Relaxed structures from a DFT study of these cases:
- an As dangling bond (backed by two Ga and one In) with added F near the interface of Al2O3 on In0.5Ga0.5As(110)
- an As dangling bond (backed by two Ga and one In) near the interface of Al2O3 on In0.5Ga0.5As(110)

They can include metastable forms and reference structures, such as a clean host or a free molecule. Learned potentials proposed many of the starting structures, and made any amorphous part.

A periodic cell (Al60As54FGa30H3In24O90), relaxed in HSE06:
262
Lattice="11.849 0 0 0 12.4576 0 0.4713 -0.3127 30.4117" pbc="T T T"
As 1.649 4.161 0.144
As 1.614 8.258 0.186
As 7.349 8.265 0.173
As 1.635 0.017 0.303
As 7.801 4.135 0.425
Ga 3.089 6.227 0.485
Ga 9.064 1.901 0.627
Ga 8.889 6.451 0.637
Ga 8.943 10.02 0.709
Ga 2.721 10.326 0.815
As 7.741 12.279 0.817
Ga 2.771 2.135 0.857
H 8.564 12.289 2.092
In 0.221 4.159 2.345
In 0.267 8.245 2.431
In 6.108 4.196 2.482
As 10.434 6.224 2.542
In 6.056 8.241 2.458
In 0.169 12.39 2.482
As 4.458 2.149 2.626
As 10.489 2.058 2.605
As 4.435 6.198 2.578
As 4.406 10.289 2.6
As 10.451 10.271 2.627
In 5.839 -0.028 2.675
As 1.717 -0.02 4.62
As 7.595 -0.012 4.647
Ga 8.998 2.061 4.615
As 7.658 4.149 4.593
As 1.683 4.161 4.567
Ga 3.118 6.198 4.65
Ga 9.03 6.23 4.613
As 1.729 8.26 4.612
As 7.626 8.286 4.576
Ga 8.989 10.36 4.637
Ga 3.054 2.094 4.689
Ga 3.064 10.349 4.681
In 0.113 0.002 6.69
As 4.44 2.082 6.749
As 10.363 2.071 6.686
In 6.052 4.148 6.669
In 11.95 4.155 6.654
As 4.458 6.218 6.717
As 10.358 6.23 6.705
In 6.052 8.292 6.677
In 11.947 8.305 6.656
As 4.463 10.375 6.714
As 10.359 10.387 6.695
In 6.04 0.008 6.753
Ga 3.045 6.253 8.744
As 1.685 8.329 8.739
As 1.692 0.012 8.786
As 7.635 0.016 8.821
Ga 3.052 2.095 8.814
Ga 9.001 2.09 8.759
As 1.687 4.169 8.752
As 7.632 4.159 8.757
Ga 8.994 6.246 8.784
As 7.624 8.322 8.779
Ga 3.066 10.397 8.751
Ga 9.002 10.395 8.767
As 10.383 2.103 10.821
In 5.975 4.181 10.785
As 4.419 6.266 10.793
In 11.983 8.333 10.85
As 4.42 10.431 10.812
As 10.366 10.403 10.83
In 6.013 0.044 10.883
In 11.973 0.02 10.887
As 4.397 2.092 10.911
In 11.979 4.174 10.858
As 10.388 6.253 10.85
In 6.012 8.34 10.856
Ga 8.91 2.174 12.794
As 7.584 4.251 12.839
Ga 8.913 10.441 12.829
As 1.749 4.156 12.932
Ga 3.129 6.227 12.889
Ga 9.021 6.293 12.917
As 1.77 8.334 12.901
As 7.6 8.326 12.939
Ga 3.093 10.438 12.897
As 7.587 0.086 12.968
Ga 3.084 2.063 13.045
As 1.599 0.054 13.063
As 4.598 10.436 14.849
As 10.479 6.381 14.945
As 10.245 10.403 14.87
As 10.111 2.489 14.969
In 6.105 4.044 14.989
In 12.033 4.292 15.006
As 4.449 6.151 14.98
In 6.018 8.236 15.048
In 12.025 8.506 14.957
In 11.623 0.136 15.066
As 4.458 2.039 15.176
In 6.24 0.042 15.256
As 8.359 3.535 16.535
Ga 2.681 6.441 16.71
Ga 3.058 10.397 16.72
As 1.6 -0.005 16.913
Ga 8.915 10.15 16.935
Ga 9.124 5.904 16.958
Ga 2.803 2.106 17.073
As 1.49 8.525 17.149
As 7.584 7.941 17.172
As 1.467 4.296 17.291
As 7.783 -0.14 17.403
Ga 9.567 1.591 17.689
H 4.018 10.661 17.952
O 3.66 6.557 18.335
O 10.337 9.974 18.289
O 10.916 2.746 18.498
O 9.97 5.479 18.823
O 3.382 1.471 18.909
O 10.424 0.469 19.117
O 5.16 3.989 19.147
Al 11.353 4.404 19.132
Al 10.967 11.313 19.241
Al 2.115 0.131 19.302
Al 3.994 5.224 19.422
O 5.137 8.991 19.544
Al 3.862 7.787 19.587
Al 7.062 8.382 19.629
Al 9.758 9.072 19.728
O 8.056 9.832 19.671
O 0.785 11.159 19.712
O 8.808 7.629 19.847
Al 4.086 2.656 20.042
F 8.068 3.174 20.017
Al 11.193 1.82 20.055
O 6.253 11.502 20.082
O 2.881 4.078 20.206
Al 8.97 5.979 20.221
O 3.184 11.226 20.234
O 1.097 1.308 20.31
O 2.287 8.314 20.331
Al 4.838 10.551 20.349
Al 6.51 3.855 20.383
O 0.73 5.638 20.393
O 7.28 5.525 20.466
Al 1.865 10.058 20.512
O 5.781 2.198 20.58
O 4.532 6.481 20.555
O 11.312 8.505 20.655
Al 6.267 0.596 20.817
O 10.969 3.575 20.767
O 10.077 10.691 20.77
Al 8.055 11.135 20.782
Al 0.795 7.332 20.892
O 8.001 0.446 21.152
O 6.703 7.942 21.381
Al 1.732 4.571 21.466
Al 5.986 6.264 21.57
O 10.636 1.169 21.715
O 3.499 2.095 21.703
Al 1.832 1.737 21.839
O 9.818 5.887 21.848
O 5.573 4.445 21.911
Al 11.191 9.899 21.98
O 5.16 0.291 22.098
O 1.195 9.924 22.145
O 4.953 10.108 22.118
Al 8.96 1.4 22.225
Al 10.193 4.162 22.251
O 7.748 10.43 22.409
O 1.143 3.185 22.518
Al 6.445 9.205 22.557
O 8.752 3.113 22.692
O 2.676 5.392 22.7
O 0.579 7.011 22.694
O 1.371 0.466 23
Al 4.812 1.904 22.96
Al 10.635 7.092 22.989
Al 11.415 0.387 23.094
O 5.231 6.553 23.152
O 10.437 8.823 23.177
Al 4.409 4.965 23.297
O 11.029 11.191 23.297
Al 4.732 11.516 23.273
O 8.944 0.402 23.71
O 11.129 4.36 23.721
Al 1.961 9.607 23.714
O 2.893 8.128 23.818
O 6.442 1.897 23.865
Al 1.994 6.553 23.899
O 4.285 3.362 24.018
Al 7.951 11.352 23.953
Al 7.554 3.26 24.128
O 3.196 10.837 24.149
O 4.079 0.694 24.193
O 6.137 8.687 24.187
O 6.248 11.629 24.197
Al 0.457 2.97 24.292
O 11.161 1.542 24.388
Al 4.536 7.591 24.383
Al 2.331 0.544 24.503
O 10.119 6.671 24.614
Al 10.713 9.989 24.595
O 6.849 4.686 24.701
O 3.622 5.982 24.9
O 0.691 9.637 24.909
O 2.053 2.217 24.963
O 8.866 10.235 24.95
Al 9.477 1.264 25.227
Al 5.977 0.624 25.259
Al 11.235 5.305 25.256
O 8.777 2.89 25.377
O 0.916 6.354 25.372
Al 3.702 2.755 25.553
O 7.703 0.43 25.948
O 12.083 3.81 25.855
Al 6.545 8.461 25.9
O 2.035 -0.234 26.044
Al 3.309 11 25.98
O 7.517 6.964 26.073
Al 9.266 6.991 26.144
O 4.813 8.131 26.113
O 5.02 1.778 26.34
Al 6.824 5.274 26.319
O 4.918 11.435 26.306
O 10.771 10.28 26.37
Al 3.784 5.583 26.633
O 3 3.955 26.722
O 10.197 5.616 26.752
O 2.513 9.679 26.826
Al 0.651 9.912 26.762
Al 8.977 10.063 26.773
O 10.062 1.384 26.881
O 7.131 9.777 26.913
O 5.36 5.428 27.131
Al 1.179 6.783 27.117
Al 8.96 3.016 27.169
Al 1.329 3.637 27.232
O 9.444 8.333 27.268
O 2.891 6.932 27.422
O 7.712 4.274 27.508
Al 3.735 8.53 27.497
O 12.145 8.237 27.569
Al 7.911 0.307 27.709
Al 5.753 10.695 27.677
Al 1.75 0.29 27.823
O 0.939 1.95 27.817
O 0.742 5.238 27.934
O 0.493 11.426 27.959
O 9.065 11.433 27.963
Al 4.956 1.169 28.074
O 3.389 0.509 28.236
Al 11.078 1.828 28.227
O 6.279 -0.165 28.29
O 8.02 1.95 28.28
O 10.39 3.475 28.314
Al 10.858 5.174 28.334
O 4.736 9.541 28.464
Al 10.66 8.221 28.6
Al 10.713 11.452 28.761
Al 6.928 3.277 28.861
O 5.414 2.517 29.043
O 10.503 6.572 29.336
O 10.687 0.681 29.487
O 10.572 9.782 29.47
H 4.645 5.928 29.76

A periodic cell (Al60As54FGa30H3In24O90, charge -1, net moment 1 μB), relaxed in HSE06:
262
Lattice="11.849 0 0 0 12.4576 0 0.4713 -0.3127 30.4117" pbc="T T T"
As 1.664 4.135 0.157
As 1.638 8.225 0.194
As 7.371 8.253 0.184
As 1.654 12.442 0.3
As 7.813 4.122 0.435
Ga 3.113 6.191 0.499
Ga 9.086 1.894 0.627
Ga 8.908 6.439 0.647
Ga 8.961 10.018 0.713
Ga 2.747 10.296 0.811
As 7.761 12.27 0.823
Ga 2.785 2.103 0.861
H 8.581 12.281 2.1
In 0.245 4.127 2.363
In 0.291 8.214 2.439
In 6.134 4.162 2.508
As 10.455 6.193 2.549
In 6.081 8.21 2.473
In 0.197 12.361 2.485
As 10.508 2.028 2.613
As 4.48 2.115 2.627
As 4.461 6.165 2.591
As 10.475 10.244 2.629
As 4.43 10.257 2.601
In 5.864 12.396 2.693
Ga 9.027 2.018 4.638
As 1.708 4.119 4.582
As 7.683 4.106 4.62
Ga 9.058 6.187 4.629
As 1.753 8.219 4.621
As 7.653 8.243 4.587
Ga 9.019 10.316 4.649
As 1.743 12.398 4.622
Ga 3.083 2.054 4.697
Ga 3.145 6.156 4.665
Ga 3.09 10.307 4.685
As 7.621 12.402 4.663
In 0.144 -0.047 6.698
As 10.388 2.018 6.712
In 0.132 4.099 6.677
In 6.084 4.097 6.711
As 4.483 6.164 6.732
As 10.39 6.175 6.716
In 6.078 8.24 6.692
In 0.131 8.251 6.677
As 4.487 10.323 6.715
As 10.391 10.336 6.704
In 6.065 -0.043 6.773
As 4.466 2.033 6.755
As 1.724 -0.048 8.785
As 7.659 -0.042 8.837
Ga 3.084 2.038 8.829
Ga 9.033 2.028 8.806
As 1.707 4.106 8.779
As 7.662 4.098 8.8
Ga 3.082 6.181 8.774
Ga 9.03 6.179 8.805
As 1.714 8.259 8.762
As 7.664 8.255 8.777
Ga 3.094 10.33 8.762
Ga 9.027 10.339 8.778
As 4.466 6.176 10.813
As 4.485 10.335 10.791
As 10.377 10.342 10.839
In 6.046 -0.025 10.916
In 11.988 -0.041 10.879
As 4.444 2.035 10.91
As 10.384 2.033 10.886
In 6.056 4.1 10.881
In 11.991 4.097 10.893
As 10.396 6.177 10.882
In 6.061 8.246 10.858
In 11.984 8.267 10.863
Ga 3.111 6.185 12.874
As 1.755 8.271 12.911
Ga 3.154 10.34 12.862
Ga 8.934 10.361 12.86
As 1.741 -0.066 12.952
As 7.598 -0.004 13.011
Ga 3.114 2.016 13.031
Ga 8.985 2.044 12.959
As 1.758 4.103 12.958
As 7.614 4.123 12.983
Ga 9.013 6.184 12.961
As 7.623 8.241 12.953
As 4.599 10.404 14.846
In 11.836 -0.068 14.916
As 10.287 10.309 14.872
As 10.409 2.089 14.99
As 4.395 6.174 14.966
As 10.439 6.194 15
In 11.966 8.338 14.97
In 6.019 4.105 15.107
In 12.031 4.113 15.05
In 6.016 8.225 15.05
As 4.458 2.024 15.156
In 6.228 0.02 15.302
Ga 2.655 6.425 16.722
Ga 3.065 10.333 16.728
As 1.649 -0.074 16.914
Ga 8.915 10.293 16.933
As 7.861 3.888 16.967
Ga 8.997 6.036 17.018
Ga 2.819 2.058 17.058
As 7.578 8.099 17.17
As 1.448 8.488 17.151
Ga 9.498 1.847 17.329
As 1.487 4.261 17.317
As 7.782 0.001 17.435
H 4.049 10.479 17.956
O 3.676 6.573 18.325
O 10.329 10.012 18.283
O 10.787 2.824 18.424
O 9.972 5.568 18.833
O 3.387 1.472 18.92
O 10.419 0.489 19.042
Al 11.305 4.43 19.084
O 5.157 3.987 19.18
Al 10.96 11.363 19.219
Al 2.089 0.148 19.295
Al 4.002 5.243 19.418
Al 3.857 7.809 19.578
Al 7.047 8.438 19.63
O 5.139 9.008 19.575
Al 9.743 9.12 19.717
O 8.045 9.883 19.671
O 0.772 11.184 19.724
Al 11.108 1.838 19.948
O 8.785 7.682 19.854
Al 4.056 2.675 20.051
F 8.046 3.15 20.149
O 6.231 11.53 20.079
O 1.047 1.356 20.249
O 2.881 4.111 20.212
Al 8.965 6.034 20.225
O 3.175 11.243 20.228
O 2.286 8.343 20.33
Al 6.499 3.886 20.427
O 0.735 5.686 20.404
Al 4.825 10.575 20.362
O 7.281 5.553 20.474
Al 1.855 10.083 20.506
O 4.532 6.504 20.552
O 5.735 2.245 20.705
O 10.944 3.608 20.718
O 11.297 8.54 20.658
Al 6.24 0.623 20.812
O 10.063 10.732 20.767
Al 8.057 11.183 20.778
Al 0.786 7.373 20.887
O 7.966 0.482 21.158
O 6.707 7.978 21.392
Al 1.724 4.614 21.456
Al 5.984 6.309 21.571
O 10.601 1.22 21.677
O 3.438 2.099 21.689
Al 1.763 1.772 21.787
O 9.817 5.931 21.846
O 5.582 4.504 21.937
Al 11.175 9.938 21.968
O 5.126 0.299 22.087
O 1.179 9.951 22.14
O 4.942 10.131 22.135
Al 8.932 1.467 22.192
Al 10.199 4.199 22.218
O 7.738 10.473 22.409
O 1.114 3.228 22.493
Al 6.443 9.241 22.562
O 8.756 3.171 22.706
O 2.666 5.428 22.702
O 0.573 7.064 22.701
Al 4.798 1.94 22.896
O 1.328 0.505 22.966
Al 10.629 7.135 22.982
Al 11.369 0.432 23.056
O 5.215 6.606 23.149
O 10.422 8.865 23.177
Al 4.402 5.01 23.299
O 11.013 11.232 23.291
Al 4.719 11.547 23.279
O 8.931 0.456 23.687
O 11.124 4.406 23.7
Al 1.94 9.638 23.702
O 6.436 1.948 23.832
O 2.882 8.168 23.832
Al 1.983 6.59 23.893
Al 7.943 11.403 23.942
O 4.27 3.39 23.984
Al 7.546 3.315 24.114
O 3.161 10.888 24.13
O 4.067 0.746 24.183
O 6.136 8.726 24.196
O 6.237 11.681 24.2
Al 0.444 3.006 24.261
O 11.14 1.589 24.359
Al 4.527 7.631 24.385
Al 2.311 0.566 24.457
O 10.111 6.709 24.609
Al 10.699 10.032 24.588
O 6.819 4.719 24.717
O 2.03 2.24 24.938
O 3.621 6.014 24.898
O 0.677 9.673 24.904
O 8.855 10.291 24.951
Al 5.993 0.71 25.209
Al 9.471 1.316 25.201
Al 11.225 5.337 25.238
O 8.76 2.937 25.375
O 0.909 6.381 25.368
Al 3.689 2.76 25.506
O 12.068 3.838 25.831
O 7.696 0.483 25.93
Al 6.536 8.486 25.904
O 2.014 -0.2 26.016
Al 3.275 11.022 25.964
O 7.507 6.988 26.079
Al 9.257 7.015 26.138
O 4.805 8.158 26.116
O 5.019 1.807 26.32
Al 6.808 5.301 26.336
O 4.882 11.41 26.305
O 10.758 10.295 26.372
Al 3.778 5.6 26.625
O 2.998 3.967 26.69
O 10.193 5.642 26.743
O 2.493 9.699 26.823
Al 0.636 9.928 26.756
Al 8.964 10.087 26.768
O 10.056 1.418 26.86
O 7.122 9.799 26.921
Al 1.174 6.799 27.113
Al 8.947 3.042 27.163
Al 1.324 3.653 27.191
O 5.347 5.463 27.151
O 9.431 8.354 27.266
O 2.883 6.95 27.418
O 7.7 4.297 27.521
Al 3.723 8.553 27.496
O 12.136 8.252 27.567
Al 7.892 0.329 27.688
Al 5.727 10.707 27.672
Al 1.737 0.322 27.782
O 0.926 1.977 27.796
O 0.743 5.245 27.922
O 0.485 11.456 27.944
Al 4.943 1.191 28.049
O 9.054 11.463 27.953
O 3.368 0.548 28.215
Al 11.067 1.853 28.209
O 6.261 -0.145 28.267
O 8.017 1.966 28.275
O 10.378 3.498 28.307
Al 10.858 5.192 28.32
O 4.724 9.55 28.48
Al 10.649 8.235 28.593
Al 10.704 11.473 28.747
Al 6.926 3.286 28.869
O 5.41 2.527 29.032
O 10.508 6.584 29.329
O 10.687 0.703 29.472
O 10.569 9.801 29.458
H 4.669 5.889 29.774

A periodic cell (Al60As54FGa30H3In24O90, charge -2), relaxed in HSE06:
262
Lattice="11.849 0 0 0 12.4576 0 0.4713 -0.3127 30.4117" pbc="T T T"
As 1.657 4.108 0.174
As 1.634 8.193 0.216
As 7.37 8.244 0.198
As 1.646 12.398 0.323
As 7.817 4.112 0.438
Ga 3.11 6.16 0.509
Ga 9.091 1.877 0.619
Ga 8.909 6.43 0.65
Ga 8.961 10.015 0.713
Ga 2.748 10.261 0.829
As 7.758 12.26 0.834
Ga 2.772 2.067 0.862
H 8.574 12.272 2.113
In 0.241 4.107 2.377
In 6.137 4.143 2.511
In 0.287 8.194 2.457
In 6.084 8.193 2.486
In 0.196 12.338 2.506
As 10.504 2.006 2.618
As 4.475 2.097 2.629
As 4.463 6.146 2.602
As 10.45 6.175 2.561
As 4.431 10.236 2.619
As 10.468 10.225 2.64
In 5.86 12.38 2.704
Ga 9.024 2.001 4.643
As 1.705 4.104 4.595
As 7.676 4.088 4.633
Ga 9.054 6.168 4.641
As 1.749 8.203 4.639
As 7.649 8.225 4.604
As 1.741 12.384 4.642
Ga 3.083 2.04 4.704
Ga 3.144 6.141 4.677
Ga 3.087 10.291 4.702
Ga 9.015 10.299 4.66
As 7.616 12.385 4.676
In 0.138 -0.06 6.716
As 10.381 2.005 6.72
In 0.128 4.086 6.69
In 6.082 4.084 6.733
As 4.478 6.151 6.747
As 10.382 6.16 6.731
In 0.126 8.235 6.695
In 6.074 8.226 6.711
As 4.482 10.309 6.734
As 10.386 10.322 6.717
In 6.061 -0.056 6.788
As 4.461 2.021 6.765
As 1.716 -0.058 8.801
Ga 3.077 2.028 8.841
Ga 9.027 2.019 8.816
As 1.699 4.096 8.791
As 7.651 4.087 8.829
Ga 3.077 6.169 8.794
Ga 9.024 6.166 8.826
As 1.706 8.247 8.779
As 7.659 8.244 8.795
Ga 3.087 10.319 8.782
Ga 9.022 10.328 8.794
As 7.651 -0.053 8.852
As 4.46 6.167 10.832
As 4.475 10.325 10.811
In 6.036 -0.033 10.936
In 11.979 -0.049 10.9
As 4.433 2.027 10.919
As 10.373 2.026 10.891
In 6.049 4.09 10.925
In 11.981 4.09 10.908
As 10.382 6.168 10.905
In 6.052 8.239 10.879
In 11.975 8.255 10.885
As 10.368 10.332 10.856
Ga 3.115 6.177 12.905
As 1.744 8.257 12.932
Ga 3.14 10.333 12.888
Ga 8.908 10.363 12.874
As 1.729 -0.077 12.97
As 7.58 -0.001 13.03
Ga 3.106 2.008 13.046
Ga 8.975 2.05 12.97
As 1.756 4.101 12.962
As 7.587 4.118 13.036
Ga 8.987 6.172 12.986
As 7.606 8.236 12.973
In 11.811 -0.091 14.935
As 10.251 10.296 14.884
As 4.595 10.396 14.867
As 10.432 2.079 14.956
In 12.017 4.127 15.044
As 4.392 6.156 15.003
As 10.388 6.177 15.033
In 11.916 8.32 14.971
In 6.003 8.213 15.084
As 4.455 2.027 15.158
In 6.044 4.088 15.214
In 6.219 0.016 15.344
Ga 2.627 6.477 16.73
Ga 3.034 10.328 16.73
As 1.652 -0.065 16.888
Ga 2.804 2.08 17.042
Ga 8.884 10.285 16.96
Ga 8.95 5.995 17.066
As 1.391 8.514 17.143
Ga 9.423 2.022 17.235
As 7.719 3.912 17.221
As 7.548 8.087 17.212
As 1.472 4.292 17.304
As 7.826 0.038 17.434
H 4.002 10.439 17.983
O 10.278 9.97 18.314
O 10.78 2.828 18.406
O 3.594 6.667 18.363
O 3.356 1.511 18.857
O 9.944 5.55 18.863
O 10.469 0.462 19.049
O 5.016 4.098 18.994
Al 11.304 4.429 19.061
Al 10.942 11.329 19.229
Al 2.084 0.174 19.262
Al 3.86 5.277 19.392
Al 6.759 3.763 19.536
O 5.117 9.016 19.649
Al 3.845 7.814 19.671
Al 7 8.376 19.703
O 7.992 9.827 19.737
O 0.771 11.166 19.686
Al 9.688 9.078 19.75
Al 11.144 1.821 19.915
Al 4.116 2.733 19.943
O 8.726 7.622 19.904
O 5.889 2.245 20.074
F 8.305 3.079 20.123
O 6.237 11.569 20.072
O 1.089 1.355 20.247
O 2.803 4.104 20.183
O 3.177 11.304 20.239
Al 8.901 5.964 20.255
Al 4.83 10.627 20.34
O 7.209 5.369 20.449
O 0.734 5.747 20.408
O 2.274 8.384 20.371
Al 1.863 10.129 20.517
O 4.473 6.441 20.587
Al 6.346 0.726 20.659
O 11.077 3.624 20.708
O 11.242 8.53 20.686
O 10.029 10.718 20.775
Al 8.039 11.176 20.788
Al 0.767 7.412 20.914
O 8.045 0.482 21.097
Al 1.663 4.609 21.439
O 6.624 7.867 21.433
O 3.56 2.149 21.602
Al 5.904 6.044 21.588
O 10.653 1.234 21.657
Al 1.885 1.786 21.752
O 9.799 5.91 21.849
Al 11.145 9.949 21.976
O 5.401 0.63 22.09
Al 8.983 1.478 22.147
O 5.295 4.24 22.083
O 1.15 9.982 22.129
O 4.976 10.301 22.132
Al 10.279 4.196 22.194
O 7.706 10.464 22.422
O 1.185 3.192 22.51
Al 6.394 9.226 22.535
O 8.861 3.176 22.692
O 2.542 5.459 22.718
O 0.527 7.13 22.721
Al 4.93 2.349 22.846
O 1.403 0.511 22.92
Al 11.452 0.451 23.014
Al 10.583 7.158 22.976
O 5.175 6.507 23.168
O 10.386 8.893 23.199
Al 4.824 11.81 23.192
O 11.018 11.266 23.284
Al 4.21 5.013 23.352
O 8.916 0.494 23.667
O 11.201 4.422 23.675
Al 1.944 9.702 23.68
O 2.875 8.215 23.807
O 6.494 2.161 23.906
Al 1.912 6.654 23.903
Al 7.946 11.435 23.92
O 4.118 0.832 24.111
Al 7.714 3.419 24.098
O 3.125 11 24.088
O 4.201 3.466 24.16
O 6.085 8.711 24.172
O 6.267 11.804 24.227
O 11.179 1.577 24.337
Al 0.495 2.987 24.264
Al 2.39 0.511 24.42
Al 4.507 7.61 24.367
O 10.09 6.699 24.601
Al 10.7 10.073 24.59
O 7.101 4.872 24.674
O 3.514 6.054 24.904
O 0.682 9.71 24.895
O 2.021 2.171 24.982
O 8.858 10.35 24.959
Al 6.088 0.89 25.148
Al 9.52 1.325 25.183
Al 11.219 5.333 25.228
O 8.879 2.972 25.376
O 0.868 6.416 25.391
Al 3.647 2.7 25.589
O 12.076 3.838 25.828
O 7.73 0.58 25.939
Al 6.509 8.495 25.887
Al 3.266 10.97 25.924
O 2.056 -0.208 26.023
O 7.5 7.029 26.129
Al 9.248 7.016 26.131
O 4.795 8.113 26.111
O 5.016 1.762 26.345
Al 6.855 5.315 26.307
O 4.854 11.25 26.331
O 10.761 10.292 26.381
Al 3.751 5.576 26.607
O 2.972 3.947 26.744
O 10.184 5.642 26.742
O 2.483 9.657 26.81
Al 0.641 9.92 26.753
Al 8.959 10.083 26.765
O 10.092 1.396 26.857
O 7.128 9.782 26.919
O 5.343 5.382 27.031
Al 1.17 6.798 27.131
Al 8.97 3.028 27.162
Al 1.298 3.65 27.21
O 9.444 8.354 27.263
O 2.884 6.924 27.445
O 7.701 4.273 27.513
Al 3.728 8.531 27.491
O 12.141 8.255 27.59
Al 7.89 0.325 27.68
Al 5.721 10.654 27.695
Al 1.753 0.32 27.75
O 0.931 1.97 27.814
O 0.729 5.245 27.938
O 0.496 11.457 27.942
O 9.05 11.458 27.951
Al 4.953 1.152 28.065
Al 11.074 1.838 28.217
O 6.264 -0.18 28.258
O 3.361 0.563 28.264
O 8.052 1.951 28.295
O 10.39 3.49 28.314
Al 10.844 5.192 28.317
O 4.738 9.478 28.521
Al 10.646 8.234 28.593
Al 10.707 11.467 28.728
Al 6.942 3.263 28.861
O 5.436 2.49 29.042
O 10.496 6.582 29.335
O 10.686 0.69 29.482
O 10.565 9.801 29.462
H 4.667 5.85 29.782
